Relaxed structures: P4/nmm LaCuOS(102) on Pm-3m SrTiO3(100)

1 cell of LaCuOS(102) on 3 of SrTiO3(100), with [010] along [010]; the film is strained by +0.9% and −1.6% in the plane and +0.4% along its normal. The learned potential PET-MAD placed the film on the substrate, for up to three pairs of terminations. DFT then relaxed up to 6 Å on each side of the interface, with the rest of the substrate held and the rest of the film rigid, and the same atoms of each slab alone.

The interface (14 Cu, 14 La, 59 O, 14 S, 15 Sr and 15 Ti atoms), relaxed in r2SCAN+rVV10:
131
Lattice="3.902 0 0 0 11.7059 0 0 0 51.84" pbc="T T F"
O 1.948 1.948 6.707
O 1.948 5.85 6.707
O 1.948 9.752 6.707
Sr 0.004 0.002 6.915
Sr 0.004 3.904 6.915
Sr 0.004 7.806 6.915
Ti 1.952 1.952 8.607
Ti 1.952 5.854 8.607
Ti 1.952 9.756 8.607
O 3.901 1.949 8.653
O 1.95 3.9 8.652
O 3.901 5.851 8.653
O 1.95 7.802 8.652
O 3.901 9.753 8.653
O 1.95 11.704 8.652
O 1.95 1.949 10.618
O 1.95 5.851 10.618
O 1.95 9.753 10.618
Sr 0.002 0.001 10.661
Sr 0.002 3.903 10.661
Sr 0.002 7.805 10.661
O 1.951 0 12.553
O 0 1.951 12.553
Ti 1.951 1.951 12.553
O 1.951 3.902 12.553
O 0 5.853 12.553
Ti 1.951 5.853 12.553
O 1.951 7.804 12.553
O 0 9.755 12.553
Ti 1.951 9.755 12.553
Sr 0 0 14.504
O 1.951 1.951 14.504
Sr 0 3.902 14.504
O 1.951 5.853 14.504
Sr 0 7.804 14.504
O 1.951 9.755 14.504
O 1.951 0 16.455
O 0 1.951 16.455
Ti 1.951 1.951 16.455
O 1.951 3.902 16.455
O 0 5.853 16.455
Ti 1.951 5.853 16.455
O 1.951 7.804 16.455
O 0 9.755 16.455
Ti 1.951 9.755 16.455
Sr 0 0 18.406
O 1.951 1.951 18.406
Sr 0 3.902 18.406
O 1.951 5.853 18.406
Sr 0 7.804 18.406
O 1.951 9.755 18.406
O 1.968 7.816 20.326
Ti 1.908 9.748 20.303
O 0.015 9.758 20.338
O 1.967 11.701 20.326
Ti 1.927 1.94 20.362
O 0.012 1.955 20.353
O 1.964 3.903 20.407
O 0.015 5.851 20.354
Ti 1.925 5.857 20.367
Sr 3.857 0.038 22.343
O 1.971 1.848 22.315
Sr 3.877 3.881 22.341
O 1.976 5.971 22.313
O 1.976 9.762 22.271
Sr 3.868 7.761 22.375
O 1.975 3.886 24.069
O 0.032 9.747 24.081
Ti 1.856 9.78 24.077
O 0.046 1.968 24.213
Ti 1.845 1.959 24.251
O 0.04 5.787 24.271
Ti 1.903 5.767 24.256
O 1.995 11.686 24.346
O 1.985 7.864 24.437
O 2.006 5.607 26.191
Cu 2.053 11.484 26.393
S 2.025 2.201 26.859
La 2.038 7.922 26.922
La 0.053 4.641 26.969
S 0.094 10.529 27.244
Cu 0.079 1.155 27.717
O 0.075 6.891 27.687
O 2.029 8.307 29.213
Cu 2.014 2.513 29.254
S 2.025 4.858 29.638
La 2.029 10.624 29.754
S 0.068 1.497 30.12
La 0.078 7.369 30.078
Cu 0.072 3.869 30.602
O 0.078 9.656 30.651
Cu 2.028 5.199 32.076
O 2.027 11.055 32.063
S 2.027 7.552 32.599
La 2.028 1.627 32.652
La 0.076 10.12 32.949
S 0.075 4.199 33.001
O 0.077 0.697 33.538
Cu 0.076 6.559 33.528
O 2.027 2.084 34.968
Cu 2.028 7.934 34.981
S 2.027 10.288 35.504
La 2.028 4.362 35.558
La 0.076 1.15 35.855
S 0.075 6.934 35.907
O 0.077 3.433 36.443
Cu 0.076 9.295 36.433
O 2.027 4.82 37.874
Cu 2.028 10.67 37.887
S 2.027 1.317 38.41
La 2.028 7.098 38.463
La 0.076 3.885 38.76
S 0.075 9.67 38.812
Cu 0.076 0.324 39.339
O 0.077 6.168 39.349
Cu 2.03 1.677 40.808
O 2.027 7.559 40.777
S 2.029 4.027 41.233
La 2.027 9.841 41.329
La 0.073 6.594 41.646
S 0.08 0.632 41.72
Cu 0.076 2.968 42.211
O 0.077 8.909 42.246
Cu 2.029 4.155 43.575
O 2.029 10.269 43.694
S 2.029 6.74 44.298
La 2.03 0.824 44.38
La 0.077 9.342 44.491
S 0.078 3.258 44.574
Cu 0.078 5.561 44.584
O 0.08 11.591 45.19

The strained slab of P4/nmm LaCuOS(102) alone (14 Cu, 14 La, 14 O and 14 S atoms), relaxed in r2SCAN+rVV10:
56
Lattice="3.902 0 0 0 11.7059 0 0 0 32" pbc="T T F"
O 2.028 5.658 6.479
S 2.028 2.253 7.115
Cu 2.03 11.661 7.095
La 2.028 7.913 7.2
La 0.076 4.715 7.301
S 0.078 10.481 7.35
O 0.077 6.973 7.985
Cu 0.078 1.379 8.09
O 2.028 8.325 9.445
Cu 2.028 2.568 9.468
S 2.028 4.894 9.969
La 2.028 10.646 10.047
La 0.077 7.386 10.362
S 0.077 1.495 10.453
Cu 0.076 3.853 10.885
O 0.077 9.676 10.917
Cu 2.029 5.214 12.365
O 2.028 11.07 12.352
La 2.029 1.642 12.942
S 2.028 7.567 12.888
La 0.077 10.135 13.239
S 0.076 4.214 13.291
O 0.078 0.712 13.827
Cu 0.077 6.574 13.817
O 2.028 2.1 15.258
Cu 2.029 7.949 15.271
La 2.029 4.378 15.847
S 2.028 10.303 15.794
La 0.077 1.165 16.144
S 0.076 6.949 16.196
O 0.078 3.448 16.733
Cu 0.077 9.31 16.723
O 2.028 4.835 18.163
Cu 2.029 10.685 18.176
S 2.028 1.333 18.699
La 2.029 7.113 18.753
La 0.077 3.9 19.049
S 0.076 9.685 19.102
Cu 0.077 0.339 19.628
O 0.078 6.184 19.638
Cu 2.031 1.693 21.098
O 2.029 7.574 21.066
S 2.03 4.042 21.523
La 2.028 9.856 21.619
La 0.074 6.609 21.935
S 0.081 0.647 22.01
Cu 0.077 2.983 22.5
O 0.079 8.924 22.535
Cu 2.03 4.171 23.864
O 2.03 10.284 23.984
S 2.03 6.755 24.587
La 2.031 0.839 24.669
La 0.078 9.357 24.781
S 0.079 3.274 24.863
Cu 0.079 5.576 24.874
O 0.081 11.606 25.48

The interface (14 Cu, 14 La, 59 O, 14 S, 15 Sr and 15 Ti atoms), relaxed in r2SCAN+rVV10:
131
Lattice="3.902 0 0 0 11.7059 0 0 0 51.84" pbc="T T F"
O 1.989 0.035 6.726
O 0.046 1.98 6.732
O 1.989 3.937 6.726
O 0.046 5.881 6.732
O 1.989 7.839 6.726
O 0.046 9.783 6.732
Ti 1.89 1.905 6.82
Ti 1.89 5.806 6.82
Ti 1.89 9.708 6.82
Sr 3.867 3.886 8.56
Sr 3.867 7.787 8.56
Sr 3.867 11.69 8.56
O 1.97 1.957 8.66
O 1.97 5.859 8.66
O 1.97 9.761 8.66
O 1.979 0.001 10.611
Ti 1.908 1.948 10.628
O 0.022 1.952 10.611
O 1.979 3.902 10.611
Ti 1.908 5.85 10.628
O 0.022 5.854 10.611
O 1.979 7.804 10.611
O 0.022 9.756 10.611
Ti 1.908 9.752 10.628
Sr 0 0 12.55
O 1.951 1.951 12.55
Sr 0 3.902 12.55
O 1.951 5.853 12.55
Sr 0 7.804 12.55
O 1.951 9.755 12.55
O 1.951 0 14.501
O 0 1.951 14.501
Ti 1.951 1.951 14.501
O 1.951 3.902 14.501
O 0 5.853 14.501
Ti 1.951 5.853 14.501
O 1.951 7.804 14.501
O 0 9.755 14.501
Ti 1.951 9.755 14.501
Sr 0 0 16.452
O 1.951 1.951 16.452
Sr 0 3.902 16.452
O 1.951 5.853 16.452
Sr 0 7.804 16.452
O 1.951 9.755 16.452
O 1.951 0 18.403
O 0 1.951 18.403
Ti 1.951 1.951 18.403
O 1.951 3.902 18.403
O 0 5.853 18.403
Ti 1.951 5.853 18.403
O 1.951 7.804 18.403
O 0 9.755 18.403
Ti 1.951 9.755 18.403
Sr 0 0.014 20.309
O 2.008 1.956 20.334
Sr 0.006 3.879 20.309
Sr 3.886 7.805 20.308
O 1.921 9.753 20.34
O 1.932 5.857 20.362
O 0.074 1.937 22.255
O 1.961 3.921 22.303
Ti 1.932 5.862 22.334
O 3.873 5.871 22.333
O 1.919 7.804 22.272
Ti 1.893 9.759 22.311
O 3.857 9.756 22.281
O 1.95 11.695 22.289
Ti 1.988 1.915 22.351
Sr 0.062 3.85 23.966
Sr 3.782 7.867 24.04
Sr 3.87 11.66 24.129
O 2.203 1.931 24.22
O 1.846 9.73 24.24
O 1.87 5.929 24.35
O 0.856 3.475 26.242
Cu 1.451 9.506 26.283
La 1.08 5.782 26.83
S 1.044 0.097 26.916
S 3.337 8.433 27.041
La 2.784 2.532 27.081
O 2.951 4.84 27.671
Cu 3.039 10.793 27.771
O 1.062 6.25 29.136
Cu 1.01 0.448 29.247
S 1.021 2.789 29.675
La 1.072 8.549 29.712
La 3.006 5.313 30.024
S 2.977 11.099 30.132
Cu 2.971 1.761 30.594
O 3.018 7.601 30.592
O 1.057 8.973 32.042
Cu 1.058 3.117 32.055
S 1.057 5.47 32.578
La 1.058 11.251 32.631
La 3.007 8.038 32.928
S 3.007 2.117 32.981
Cu 3.008 4.477 33.507
O 3.009 10.321 33.517
O 1.057 0.003 34.948
Cu 1.058 5.853 34.96
La 1.058 2.281 35.537
S 1.057 8.206 35.483
La 3.007 10.774 35.834
S 3.007 4.852 35.886
O 3.009 1.351 36.422
Cu 3.008 7.213 36.413
O 1.057 2.738 37.853
Cu 1.058 8.588 37.866
La 1.058 5.016 38.442
S 1.057 10.941 38.389
La 3.007 1.803 38.739
S 3.007 7.588 38.791
O 3.009 4.087 39.328
Cu 3.008 9.948 39.318
O 1.057 5.477 40.756
Cu 1.059 11.302 40.787
S 1.059 1.945 41.212
La 1.057 7.759 41.308
La 3.005 4.512 41.625
S 3.012 10.257 41.699
Cu 3.008 0.886 42.19
O 3.009 6.827 42.225
Cu 1.059 2.074 43.554
O 1.059 8.187 43.673
S 1.058 4.658 44.277
La 1.06 10.448 44.359
La 3.009 7.261 44.47
S 3.01 1.177 44.553
Cu 3.01 3.479 44.563
O 3.012 9.509 45.169
